Relaxed structures from a DFT study of these cases:
- an In dangling bond (backed by two As and one O) with added F near the interface of HfO2 on In-terminated InAs(001)
- an In dangling bond (backed by two As and one O) near the interface of HfO2 on In-terminated InAs(001)

They can include metastable forms and reference structures, such as a clean host or a free molecule. Learned potentials proposed many of the starting structures, and made any amorphous part.

A periodic cell (As40FHHf42In48O95), relaxed in r2SCAN:
227
Lattice="12.2171 0 0 0 12.2171 0 -0.5656 0.4822 28.2393" pbc="T T T"
O 0.872 0.732 0.035
In 12.035 2.757 0.246
In 5.888 3.256 0.214
In 8.613 6.882 0.409
In 9.282 11.902 0.451
In 2.85 0.108 0.737
In 2.756 6.522 0.765
As 10.667 7.954 1.61
As 1.213 4.623 1.72
As 7.376 4.889 1.71
As 7.357 10.779 1.795
As 10.373 1.611 1.855
As 4.562 1.67 1.932
As 4.533 8.025 1.869
As 1.303 10.679 2.033
In 11.912 6.222 3.216
In 2.9 3.237 3.267
In 8.862 3.29 3.279
In 9.033 9.275 3.258
In 5.977 0.106 3.445
In 12.006 0.127 3.376
In 5.91 6.331 3.373
In 2.902 9.272 3.516
As 1.369 1.695 4.822
As 10.456 4.721 4.835
As 1.286 7.666 4.847
As 7.465 1.713 4.902
As 4.364 4.774 4.855
As 7.506 7.806 4.87
As 10.46 10.824 4.881
As 4.434 10.839 4.984
In 12.047 3.208 6.346
In 8.975 0.146 6.42
In 2.855 0.176 6.409
In 5.893 3.236 6.387
In 2.829 6.237 6.429
In 8.967 6.243 6.407
In 5.988 9.305 6.448
In 12.03 9.274 6.358
As 4.366 1.716 7.934
As 10.554 1.655 7.892
As 7.42 4.743 7.942
As 4.412 7.765 7.914
As 10.506 7.769 7.922
As 1.378 10.777 7.898
As 1.294 4.738 7.962
As 7.493 10.83 8
In 9.014 3.194 9.375
In -0.176 12.283 9.4
In 5.887 12.374 9.431
In 2.847 3.235 9.477
In -0.19 6.31 9.508
In 5.905 6.28 9.496
In 9.007 9.241 9.519
In 2.929 9.288 9.476
As 1.301 1.638 10.913
As 7.484 1.672 10.877
As 4.323 4.813 11.024
As 10.449 4.761 10.954
As 10.657 10.685 11.004
As 4.474 10.792 11.014
As 1.385 7.81 11.053
As 7.431 7.764 11.083
In 6.02 3.316 12.347
In 8.987 12.218 12.281
In -0.241 3.183 12.39
In 2.854 12.339 12.395
In 8.94 6.2 12.604
In 2.822 6.305 12.685
In 5.988 9.321 12.698
In 0.039 9.351 12.748
As 4.526 1.667 13.677
As 10.229 1.726 13.743
As 1.304 4.541 14.045
As 10.681 7.563 14.074
As 7.768 10.764 14.091
As 7.321 4.738 14.167
As 4.281 7.948 14.203
As 1.497 11.078 14.251
In 5.996 12.358 15.153
In 11.773 0.417 15.315
In 3.233 3.225 15.281
In 8.506 2.766 15.491
In 11.57 5.498 15.499
In 5.886 6.436 15.622
In 9.404 9.173 15.667
F 7.436 8.121 15.836
In 3.184 9.715 15.927
O 11.014 10.774 16.007
O 10.077 4.151 16.131
O 4.034 4.987 16.054
O 5.101 10.821 16.219
O 6.669 1.716 16.453
O 2.747 1.749 16.614
O -0.165 2.005 16.781
O 9.397 1.717 17.175
O 1.481 9.221 17.298
O 10.58 8.419 17.453
O 11.767 5.407 17.678
O 5.597 6.413 17.734
O 8.377 6.41 17.744
Hf -0.319 10.169 17.706
Hf 10.693 3.226 17.824
O 4.075 9.058 17.796
Hf 1.449 1.723 17.998
Hf 3.874 5.309 18.028
Hf 5.646 10.353 18.154
O 0.738 11.937 18.233
Hf 5.815 1.823 18.274
O 4.679 3.377 18.295
O 2.258 3.93 18.529
Hf 10.179 6.704 18.491
O 7.519 11.393 18.457
O 4.893 12.288 18.486
O 10.09 10.903 18.61
O 2.278 6.548 18.675
Hf 9.045 0.507 18.774
O 6.961 8.916 18.894
Hf 7.051 6.822 19.079
Hf 2.526 8.675 19.06
O 0.093 3.108 19.192
O 9.751 4.592 19.177
O 7.529 2.021 19.275
Hf 0.75 5.186 19.419
O 10.011 2.121 19.634
O 2.554 1.269 19.659
O 0.409 9.63 19.65
Hf 8.612 9.979 19.732
O 2.868 10.592 19.735
O 11.73 6.905 19.924
O 9.005 7.784 19.874
O 4.341 5.123 20.046
O 7.21 5.056 20.113
Hf 3.448 3.249 20.216
O 4.325 7.929 20.181
O 5.325 10.447 20.223
Hf 8.45 3.495 20.325
O 5.007 1.9 20.413
Hf 1.198 11.518 20.378
Hf 4.213 12.125 20.443
O 11.707 12.538 20.553
O 8.962 11.866 20.726
O 2.113 4.928 20.973
Hf 11.519 2.396 21.088
O 1.81 7.869 21.085
O 10.194 9.556 21.238
Hf -0.086 8.438 21.252
O -0.315 4.566 21.376
Hf 3.442 6.521 21.396
O 6.851 7.321 21.436
Hf 5.575 8.921 21.514
O 7.641 9.776 21.694
O 1.211 2.54 21.803
O 2.623 12.176 21.814
O 5.781 12.352 21.885
O 9.705 3.25 21.984
O 6.948 3.282 22.046
Hf 8.854 7.974 22.017
O 8.849 5.876 22.059
O 0.381 10.466 22.148
Hf 10.546 11.532 22.069
O 3.704 2.942 22.264
Hf 6.884 5.299 22.335
O 4.987 5.648 22.504
Hf 5.472 1.967 22.586
O 10.838 7.46 22.636
O 11.173 1.184 22.694
Hf 10.543 5.116 22.802
O 4.185 8.084 22.776
Hf 1.396 4.483 22.872
Hf 2.292 1.468 23.205
O 5.559 10.127 23.239
Hf 7.131 11.428 23.156
O 2.715 5.893 23.301
O 9.011 12.283 23.39
O 0.068 5.657 23.826
Hf 9.823 1.961 23.972
O 8.584 8.073 23.976
O 10.82 10.646 24.03
O 4.057 1.069 24.077
O 6.666 1.066 24.082
O 11.084 3.529 24.115
O 0.997 0.434 24.338
O 1.857 3.173 24.306
O 6.836 5.356 24.349
Hf 4.51 6.157 24.422
Hf 0.702 10.602 24.359
Hf 4.242 9.27 24.562
O 9.814 5.752 24.675
O 0.367 8.597 24.691
O 2.723 10.594 24.716
Hf 10.578 7.836 24.802
O 8.369 3.037 24.872
O 7.748 10.55 24.954
O 5.747 7.83 25.054
O 3.176 7.658 25.258
O 4.119 4.542 25.399
O 10.62 0.964 25.518
Hf 11.571 4.82 25.71
Hf 7.458 8.6 25.721
Hf 9.602 11.218 25.657
Hf 6.99 1.835 25.938
Hf 8.241 4.885 25.881
O 9.702 9.147 26.038
Hf 3.898 12.265 25.988
Hf 1.336 7.381 26.1
O 5.039 10.448 26.052
O 1.361 5.348 26.177
Hf 0.327 1.01 26.287
Hf 2.525 3.674 26.279
O 11.514 6.83 26.251
O 0.19 11.115 26.308
O 2.411 1.45 26.481
O 8.204 0.501 26.641
O 0.251 3.131 26.563
O 8.085 6.772 26.604
O 5.263 1.278 26.678
O 6.897 3.65 26.961
O 10.016 4.348 26.956
H 2.885 6.721 27.408
O 1.008 8.459 27.743
O 6.918 8.911 27.662
O 10.071 11.188 27.67
O 3.49 11.498 27.846
O 3.371 4.068 27.972
In -0.419 10.018 28.17
In 5.167 10.116 28.217

A periodic cell (As40FH2Hf42In48O95, charge -1), relaxed in r2SCAN:
228
Lattice="12.2171 0 0 0 12.2171 0 -0.5656 0.4822 28.2393" pbc="T T T"
O 0.904 0.741 0.045
In 5.9 3.26 0.229
In 12.065 2.762 0.26
In 8.619 6.874 0.411
In 9.299 11.908 0.445
In 2.872 0.095 0.762
In 2.772 6.519 0.762
As 10.672 7.953 1.593
As 1.221 4.634 1.724
As 7.378 4.894 1.716
As 10.372 1.627 1.838
As 7.357 10.801 1.773
As 4.576 1.672 1.942
As 4.532 8.033 1.869
As 1.304 10.678 2.032
In 11.934 6.253 3.225
In 9.023 9.283 3.224
In 2.901 3.238 3.27
In 8.841 3.272 3.294
In 12.002 0.139 3.357
In 5.905 6.338 3.374
In 6.019 0.133 3.462
In 2.881 9.255 3.525
As 1.354 1.707 4.817
As 10.45 4.738 4.797
As 10.439 10.838 4.814
As 7.517 1.684 4.95
As 4.354 4.783 4.853
As 1.244 7.71 4.881
As 7.497 7.829 4.855
As 4.428 10.853 4.939
In 12.037 3.251 6.332
In 2.873 0.193 6.384
In 5.897 3.224 6.354
In 8.95 6.237 6.375
In 2.801 6.252 6.413
In 5.934 9.304 6.427
In 11.942 9.363 6.425
In 9.063 12.279 6.54
As 4.341 1.753 7.921
As 10.543 1.766 7.899
As 7.377 4.776 7.907
As 10.506 7.7 7.899
As 4.386 7.757 7.909
As 1.436 10.79 7.87
As 1.292 4.75 7.963
As 7.384 10.834 7.988
F 10.486 10.859 7.977
In 11.922 12.18 9.279
In 5.825 0.171 9.414
In 8.989 3.285 9.351
In 9.127 9.381 9.38
In 2.802 3.225 9.494
In 5.904 6.307 9.496
In 12.01 6.291 9.517
In 2.911 9.291 9.461
As 7.459 1.713 10.804
As 1.215 1.607 10.855
As 4.305 4.824 11.01
As 10.409 4.8 10.999
As 7.473 7.832 10.989
As 4.414 10.812 11.004
As 1.336 7.841 11.06
As 10.673 10.691 11.086
In 8.952 12.271 12.2
In 5.995 3.305 12.316
In 11.943 3.169 12.365
In 2.791 12.371 12.362
In 2.793 6.326 12.646
In 8.904 6.309 12.599
In 5.977 9.319 12.584
In -0.003 9.34 12.821
As 4.481 1.679 13.663
As 10.222 1.702 13.747
As 7.704 10.815 13.943
As 1.227 4.589 14.02
As 7.34 4.698 14.133
As 10.559 7.662 14.2
As 4.296 7.958 14.178
As 1.526 11.073 14.264
In 5.982 12.369 15.117
In 3.077 3.17 15.231
In 11.816 0.43 15.312
In 8.518 2.73 15.502
In 11.507 5.543 15.517
In 5.59 6.097 15.486
In 9.373 9.476 15.692
In 3.236 9.731 15.944
O 11.053 10.802 16.046
O 10.062 4.142 16.147
O 3.908 4.912 16.067
O 5.154 10.82 16.233
O 6.68 1.707 16.447
O 2.729 1.715 16.617
O -0.148 2.008 16.79
H 8.225 9.327 16.974
O 9.418 1.698 17.195
O 1.565 9.261 17.312
O 5.613 6.344 17.65
O 10.906 8.355 17.598
O 11.784 5.371 17.697
O 8.428 6.54 17.661
Hf -0.273 10.114 17.732
Hf 10.705 3.225 17.833
O 4.127 9.06 17.815
Hf 1.451 1.697 18.026
Hf 3.862 5.304 18.07
Hf 5.678 10.373 18.181
Hf 5.837 1.828 18.276
O 4.694 3.374 18.305
O 0.786 11.949 18.289
Hf 10.235 6.724 18.505
O 7.528 11.404 18.532
O 4.903 12.299 18.495
O 2.273 3.928 18.55
O 10.119 10.906 18.623
O 2.288 6.551 18.698
Hf 9.077 0.501 18.807
Hf 7.071 6.811 18.999
O 6.9 8.889 19.012
Hf 2.571 8.686 19.08
O 0.107 3.091 19.209
O 9.746 4.597 19.163
O 7.55 2.037 19.274
Hf 0.759 5.165 19.441
O 2.596 1.302 19.681
O 10.025 2.127 19.653
O 0.459 9.623 19.676
Hf 8.637 9.964 19.722
O 2.895 10.602 19.751
O 9.02 7.787 19.864
O 4.356 5.129 20.049
O 11.754 6.868 19.981
O 7.227 5.079 20.078
Hf 3.465 3.234 20.232
O 4.335 7.922 20.181
O 5.329 10.469 20.245
Hf 8.463 3.511 20.328
O 5.042 1.91 20.425
Hf 1.215 11.506 20.4
Hf 4.23 12.14 20.46
O 11.723 12.531 20.575
O 8.989 11.856 20.754
O 2.135 4.921 20.989
Hf 11.533 2.385 21.109
O 1.837 7.871 21.115
O 10.219 9.544 21.239
Hf -0.062 8.425 21.27
O -0.296 4.547 21.389
Hf 3.457 6.522 21.411
O 6.875 7.312 21.472
Hf 5.611 8.915 21.492
O 7.669 9.774 21.694
O 1.228 2.532 21.822
O 2.64 12.179 21.826
O 5.803 12.361 21.894
O 9.72 3.244 21.995
O 6.968 3.298 22.032
O 8.876 5.861 22.038
Hf 8.872 7.966 22.014
Hf 10.567 11.52 22.087
O 0.396 10.461 22.167
O 3.725 2.937 22.276
Hf 6.899 5.316 22.334
O 4.993 5.623 22.509
Hf 5.501 1.977 22.592
O 10.852 7.454 22.649
O 11.184 1.175 22.712
Hf 10.558 5.108 22.808
O 4.224 8.072 22.772
Hf 1.413 4.479 22.883
Hf 7.153 11.422 23.147
Hf 2.314 1.465 23.223
O 5.583 10.121 23.226
O 2.727 5.895 23.314
O 9.034 12.27 23.42
O 0.083 5.652 23.831
Hf 9.838 1.957 23.988
O 8.599 8.069 23.973
O 10.838 10.63 24.045
O 4.084 1.066 24.082
O 6.695 1.074 24.078
O 11.1 3.524 24.125
O 1.012 0.432 24.345
O 1.879 3.174 24.315
O 6.851 5.362 24.344
Hf 4.528 6.155 24.425
Hf 0.723 10.6 24.373
Hf 4.266 9.268 24.552
O 9.827 5.75 24.673
O 0.384 8.593 24.691
O 2.745 10.592 24.706
Hf 10.59 7.839 24.805
O 8.382 3.042 24.873
O 7.753 10.546 24.952
O 5.761 7.827 25.059
O 3.192 7.663 25.252
O 4.135 4.544 25.407
O 10.642 0.962 25.53
Hf 11.583 4.82 25.716
Hf 7.473 8.598 25.723
Hf 9.607 11.218 25.652
Hf 7.001 1.838 25.938
Hf 8.256 4.883 25.887
O 9.705 9.146 26.04
O 5.051 10.444 26.049
Hf 3.913 12.261 25.992
Hf 1.354 7.379 26.099
O 1.373 5.347 26.181
Hf 0.348 1.007 26.301
Hf 2.539 3.674 26.288
O 11.528 6.831 26.251
O 0.225 11.114 26.32
O 2.429 1.456 26.471
O 8.219 0.505 26.631
O 0.264 3.131 26.568
O 8.097 6.77 26.603
O 5.28 1.268 26.681
O 6.907 3.652 26.961
O 10.023 4.354 26.954
H 2.901 6.722 27.402
O 1.023 8.457 27.738
O 6.927 8.907 27.66
O 10.087 11.194 27.66
O 3.496 11.497 27.843
O 3.383 4.072 27.978
In -0.411 10.013 28.177
In 5.176 10.112 28.219

A periodic cell (As40FH2Hf42In48O95, charge +1), relaxed in r2SCAN:
228
Lattice="12.2171 0 0 0 12.2171 0 -0.5656 0.4822 28.2393" pbc="T T T"
O 0.867 0.731 0.036
In 12.029 2.748 0.226
In 5.894 3.251 0.185
In 8.628 6.878 0.395
In 9.295 11.861 0.43
In 2.87 0.123 0.692
In 2.792 6.499 0.737
As 10.68 7.958 1.591
As 1.234 4.607 1.678
As 7.374 4.887 1.688
As 10.374 1.571 1.818
As 4.577 8.007 1.826
As 7.366 10.764 1.788
As 4.583 1.662 1.916
As 1.328 10.69 2.01
In 11.928 6.203 3.145
In 2.913 3.229 3.226
In 8.834 3.225 3.191
In 9.044 9.266 3.234
In 12.009 0.118 3.349
In 5.985 0.093 3.427
In 5.927 6.332 3.359
In 2.963 9.283 3.439
As 10.487 4.616 4.699
As 1.36 7.64 4.733
As 1.378 1.687 4.788
As 4.368 4.77 4.825
As 7.463 1.702 4.888
As 7.523 7.814 4.87
As 10.449 10.824 4.876
As 4.451 10.827 4.973
In 8.951 6.075 6.214
In -0.049 9.311 6.187
In 12.051 3.185 6.305
In 2.857 0.173 6.369
In 8.98 0.166 6.424
In 5.884 3.234 6.353
In 2.836 6.233 6.387
In 5.981 9.287 6.458
As 10.834 7.432 7.554
As 10.532 1.699 7.887
As 4.286 1.787 7.898
As 1.237 4.787 7.925
As 7.401 4.771 7.899
As 4.363 7.782 7.902
As 1.356 10.8 7.867
As 7.367 10.951 7.992
F 9.456 8.55 8.172
In 5.768 0.261 9.423
In 8.978 3.247 9.351
In 5.853 6.284 9.448
In 12.014 12.313 9.363
In 2.776 3.279 9.467
In 2.881 9.315 9.457
In -0.17 6.285 9.635
In 8.613 9.623 9.884
As 7.435 1.736 10.829
As 1.245 1.671 10.906
As 4.281 4.839 11.011
As 10.365 4.803 10.996
As 10.663 10.738 11.024
As 4.399 10.832 10.986
As 7.305 7.744 11.133
As 1.343 7.88 11.094
In 8.928 12.302 12.244
In 5.97 3.326 12.335
In 11.908 3.199 12.4
In 2.803 12.375 12.393
In 2.782 6.335 12.678
In 8.905 6.287 12.67
In 5.89 9.379 12.689
In -0.028 9.364 12.846
As 4.492 1.677 13.68
As 10.204 1.722 13.766
As 1.236 4.58 14.029
As 7.735 10.784 13.97
As 7.315 4.701 14.156
As 10.569 7.655 14.208
As 4.246 7.964 14.223
As 1.497 11.099 14.268
In 6.008 12.359 15.125
In 11.786 0.444 15.342
In 3.097 3.169 15.256
In 8.5 2.737 15.534
In 11.523 5.529 15.531
In 5.585 6.12 15.513
In 9.44 9.375 15.837
In 3.214 9.754 15.973
O 11.063 10.797 16.048
O 10.055 4.146 16.145
O 3.903 4.926 16.066
O 5.141 10.822 16.223
O 6.685 1.712 16.444
O 2.724 1.705 16.616
O -0.145 2.022 16.785
H 8.11 9.34 16.931
O 9.428 1.694 17.192
O 1.558 9.259 17.316
O 10.853 8.374 17.553
O 11.784 5.376 17.691
O 5.607 6.351 17.657
O 8.421 6.55 17.655
Hf 10.703 3.231 17.841
O 4.125 9.066 17.818
Hf -0.259 10.139 17.751
Hf 1.451 1.705 18.03
Hf 3.857 5.305 18.079
Hf 5.68 10.374 18.181
Hf 5.835 1.831 18.283
O 4.687 3.373 18.294
O 0.777 11.951 18.277
Hf 10.226 6.722 18.504
O 7.527 11.407 18.533
O 4.904 12.299 18.489
O 2.27 3.926 18.552
O 10.11 10.898 18.617
O 2.284 6.55 18.699
Hf 9.076 0.502 18.813
Hf 7.069 6.813 19.008
O 6.898 8.892 19.02
Hf 2.575 8.682 19.092
O 0.104 3.095 19.207
O 9.745 4.61 19.157
O 7.553 2.042 19.27
Hf 0.759 5.17 19.448
O 10.025 2.136 19.65
O 2.59 1.295 19.681
O 0.456 9.623 19.678
Hf 8.631 9.967 19.733
O 2.89 10.605 19.748
O 9.02 7.786 19.861
O 11.753 6.88 19.965
O 4.355 5.123 20.052
O 7.224 5.077 20.076
Hf 3.461 3.231 20.237
O 4.333 7.917 20.178
O 5.327 10.468 20.239
Hf 8.463 3.513 20.331
O 5.043 1.912 20.417
Hf 1.219 11.51 20.412
Hf 4.232 12.14 20.456
O 11.721 12.53 20.563
O 8.99 11.857 20.754
O 2.134 4.923 20.992
Hf 11.537 2.381 21.108
O 1.837 7.869 21.115
O 10.221 9.542 21.24
Hf -0.062 8.423 21.273
O -0.295 4.55 21.384
Hf 3.46 6.519 21.418
O 6.876 7.307 21.465
Hf 5.613 8.913 21.487
O 7.672 9.769 21.694
O 1.234 2.534 21.817
O 2.645 12.175 21.83
O 5.805 12.363 21.889
O 9.725 3.237 21.996
O 6.974 3.296 22.029
O 8.877 5.852 22.034
Hf 8.874 7.957 22.01
Hf 10.57 11.517 22.087
O 0.403 10.464 22.165
O 3.73 2.931 22.276
Hf 6.899 5.313 22.333
O 4.995 5.62 22.516
Hf 5.508 1.976 22.592
O 10.854 7.445 22.643
O 11.198 1.168 22.711
Hf 10.561 5.103 22.806
O 4.225 8.071 22.767
Hf 1.414 4.477 22.887
Hf 7.156 11.419 23.14
Hf 2.32 1.465 23.219
O 5.585 10.12 23.217
O 2.73 5.889 23.322
O 9.039 12.266 23.417
O 0.085 5.653 23.831
Hf 9.844 1.955 23.978
O 8.603 8.054 23.969
O 10.847 10.629 24.041
O 4.085 1.067 24.09
O 6.696 1.068 24.078
O 11.112 3.518 24.12
O 1.025 0.431 24.349
O 1.888 3.169 24.32
O 6.86 5.352 24.346
Hf 4.529 6.149 24.433
Hf 0.735 10.596 24.366
Hf 4.272 9.265 24.543
O 9.831 5.739 24.677
O 0.388 8.59 24.685
O 2.753 10.59 24.707
Hf 10.597 7.829 24.8
O 8.391 3.031 24.879
O 7.76 10.536 24.939
O 5.764 7.823 25.056
O 3.197 7.662 25.248
O 4.143 4.543 25.43
O 10.637 0.955 25.527
Hf 9.61 11.206 25.639
Hf 11.591 4.817 25.712
Hf 7.481 8.59 25.707
Hf 7.009 1.825 25.936
Hf 8.258 4.877 25.877
O 9.709 9.136 26.03
O 5.067 10.45 26.035
Hf 3.924 12.257 25.984
Hf 1.359 7.376 26.087
O 1.38 5.346 26.178
O 11.533 6.827 26.25
Hf 0.339 1.004 26.287
Hf 2.538 3.671 26.291
O 0.238 11.109 26.316
O 2.432 1.439 26.514
O 8.214 0.48 26.633
O 0.276 3.127 26.56
O 8.102 6.762 26.602
O 5.281 1.277 26.686
O 6.915 3.643 26.96
O 10.039 4.338 26.963
H 2.925 6.717 27.382
O 1.035 8.447 27.738
O 6.946 8.913 27.652
O 10.096 11.168 27.653
O 3.517 11.482 27.844
O 3.366 4.068 27.997
In -0.384 10.015 28.152
In 5.193 10.106 28.19

A periodic cell (As40FH2Hf42In48O95, charge +1), relaxed in r2SCAN:
228
Lattice="12.2171 0 0 0 12.2171 0 -0.5656 0.4822 28.2393" pbc="T T T"
O 0.851 0.759 0.038
In 12.028 2.78 0.222
In 5.899 3.263 0.182
In 8.638 6.913 0.39
In 9.31 11.931 0.432
In 2.897 0.175 0.644
In 2.769 6.537 0.756
As 10.674 7.987 1.611
As 1.214 4.645 1.702
As 7.358 4.945 1.665
As 10.376 1.647 1.843
As 7.37 10.801 1.755
As 4.584 1.692 1.925
As 4.538 8.047 1.865
As 1.384 10.716 1.954
In 2.911 3.264 3.23
In 8.859 3.379 3.194
In 11.917 6.246 3.193
In 9.017 9.32 3.225
In 12.095 0.16 3.256
In 5.984 0.088 3.406
In 5.911 6.363 3.359
In 2.901 9.298 3.494
As 1.371 1.734 4.792
As 7.411 1.822 4.795
As 4.349 4.808 4.834
As 10.448 4.754 4.813
As 1.259 7.71 4.831
As 10.547 10.865 4.764
As 7.5 7.852 4.863
As 4.434 10.862 4.981
In 9.337 0.577 5.995
In 12.078 3.277 6.321
In 2.834 0.203 6.375
In 5.871 3.293 6.379
In 2.767 6.233 6.391
In 8.962 6.281 6.38
In 5.821 9.174 6.419
In 12.015 9.32 6.353
F 8.34 11.249 7.206
As 4.325 1.761 7.9
As 10.597 1.758 7.916
As 7.395 4.801 7.908
As 10.476 7.809 7.912
As 1.367 10.807 7.875
As 1.266 4.774 7.972
As 4.295 7.705 7.953
As 7.119 10.466 8.37
In 8.974 3.276 9.348
In 12.017 12.27 9.382
In 5.751 0.257 9.505
In 2.791 3.242 9.478
In 5.842 6.243 9.501
In 11.98 6.33 9.51
In 2.838 9.283 9.483
In 9.019 9.085 9.698
As 7.463 1.724 10.825
As 1.249 1.639 10.909
As 4.268 4.797 11.04
As 10.404 4.792 10.979
As 10.635 10.697 11.009
As 4.395 10.775 11.007
As 1.304 7.829 11.083
As 7.351 7.666 11.153
In 8.911 12.232 12.216
In 5.976 3.296 12.344
In 11.914 3.175 12.394
In 2.794 12.34 12.407
In 8.912 6.199 12.689
In 2.764 6.316 12.677
In 5.95 9.339 12.673
In -0.031 9.355 12.816
As 4.49 1.647 13.678
As 10.199 1.678 13.733
As 1.232 4.558 14.033
As 7.741 10.763 13.986
As 7.314 4.651 14.181
As 10.568 7.633 14.195
As 4.262 7.946 14.199
As 1.49 11.065 14.275
In 6.009 12.338 15.125
In 11.78 0.431 15.335
In 3.099 3.152 15.25
In 8.518 2.697 15.524
In 11.523 5.522 15.528
In 5.583 6.102 15.505
In 9.451 9.344 15.839
In 3.223 9.728 15.966
O 10.064 4.124 16.137
O 3.902 4.911 16.064
O 11.064 10.784 16.051
O 5.143 10.804 16.226
O 6.689 1.684 16.445
O 2.734 1.696 16.62
O -0.142 2.008 16.782
H 8.124 9.331 16.938
O 9.436 1.677 17.192
O 1.561 9.25 17.319
O 10.858 8.366 17.557
O 11.783 5.37 17.692
O 5.611 6.341 17.652
O 8.426 6.547 17.655
Hf 10.706 3.221 17.837
O 4.127 9.053 17.82
Hf -0.255 10.132 17.75
Hf 1.454 1.696 18.027
Hf 3.86 5.297 18.075
Hf 5.68 10.366 18.182
Hf 5.836 1.821 18.277
O 4.691 3.366 18.293
O 0.781 11.943 18.28
Hf 10.229 6.716 18.507
O 7.527 11.399 18.535
O 4.904 12.29 18.49
O 2.272 3.92 18.551
O 10.114 10.893 18.621
O 2.287 6.543 18.699
Hf 9.076 0.494 18.814
Hf 7.07 6.809 19.003
O 6.899 8.885 19.023
Hf 2.576 8.676 19.093
O 0.107 3.088 19.204
O 9.745 4.602 19.154
O 7.553 2.037 19.266
Hf 0.762 5.165 19.445
O 10.025 2.129 19.65
O 2.59 1.288 19.683
O 0.457 9.62 19.682
Hf 8.634 9.961 19.732
O 2.892 10.599 19.751
O 9.022 7.782 19.864
O 4.358 5.118 20.049
O 11.755 6.875 19.969
O 7.23 5.077 20.078
Hf 3.464 3.226 20.233
O 4.337 7.912 20.181
O 5.328 10.463 20.242
Hf 8.464 3.507 20.326
O 5.044 1.906 20.416
Hf 1.221 11.507 20.412
Hf 4.233 12.134 20.456
O 11.723 12.528 20.566
O 8.989 11.854 20.756
O 2.137 4.919 20.991
Hf 11.537 2.38 21.106
O 1.839 7.865 21.116
O 10.222 9.541 21.242
Hf -0.059 8.421 21.275
O -0.293 4.547 21.383
Hf 3.462 6.514 21.416
O 6.879 7.307 21.472
Hf 5.615 8.91 21.489
O 7.673 9.769 21.694
O 1.234 2.532 21.817
O 2.647 12.172 21.832
O 5.805 12.361 21.89
O 9.725 3.238 21.994
O 6.975 3.295 22.027
O 8.88 5.857 22.039
Hf 8.876 7.96 22.013
Hf 10.57 11.518 22.086
O 0.403 10.465 22.169
O 3.73 2.931 22.274
Hf 6.903 5.313 22.331
O 4.998 5.617 22.514
Hf 5.509 1.977 22.586
O 10.856 7.449 22.649
O 11.199 1.17 22.712
Hf 10.566 5.109 22.804
O 4.227 8.069 22.77
Hf 1.419 4.474 22.885
Hf 7.158 11.422 23.136
Hf 2.321 1.465 23.215
O 5.589 10.119 23.219
O 2.735 5.886 23.321
O 9.039 12.273 23.415
O 0.092 5.654 23.827
Hf 9.837 1.965 23.968
O 8.606 8.071 23.974
O 10.844 10.634 24.044
O 4.085 1.069 24.089
O 6.7 1.076 24.074
O 11.111 3.525 24.119
O 1.894 3.168 24.322
O 6.861 5.363 24.346
O 1.03 0.44 24.358
Hf 4.534 6.154 24.431
Hf 0.73 10.605 24.367
Hf 4.269 9.267 24.541
O 9.836 5.751 24.675
O 0.389 8.6 24.689
O 2.75 10.592 24.709
Hf 10.595 7.844 24.805
O 8.392 3.048 24.875
O 7.762 10.55 24.943
O 5.764 7.829 25.057
O 3.199 7.664 25.254
O 4.147 4.551 25.433
O 10.633 0.97 25.523
Hf 9.61 11.222 25.644
Hf 11.596 4.828 25.706
Hf 7.475 8.606 25.705
Hf 7.007 1.844 25.93
Hf 8.263 4.895 25.875
O 9.714 9.154 26.042
O 5.07 10.455 26.027
Hf 3.933 12.259 25.975
Hf 1.36 7.388 26.092
O 1.386 5.358 26.177
O 11.536 6.837 26.249
Hf 0.328 1.015 26.289
Hf 2.539 3.682 26.289
O 0.22 11.122 26.316
O 2.431 1.437 26.537
O 8.215 0.506 26.632
O 0.282 3.142 26.557
O 8.11 6.783 26.599
O 5.28 1.292 26.677
O 6.918 3.66 26.96
O 10.043 4.353 26.96
H 2.915 6.729 27.409
O 1.024 8.464 27.739
O 6.935 8.928 27.65
O 10.087 11.2 27.664
O 3.536 11.492 27.837
O 3.366 4.066 27.998
In -0.404 10.026 28.151
In 5.182 10.111 28.193
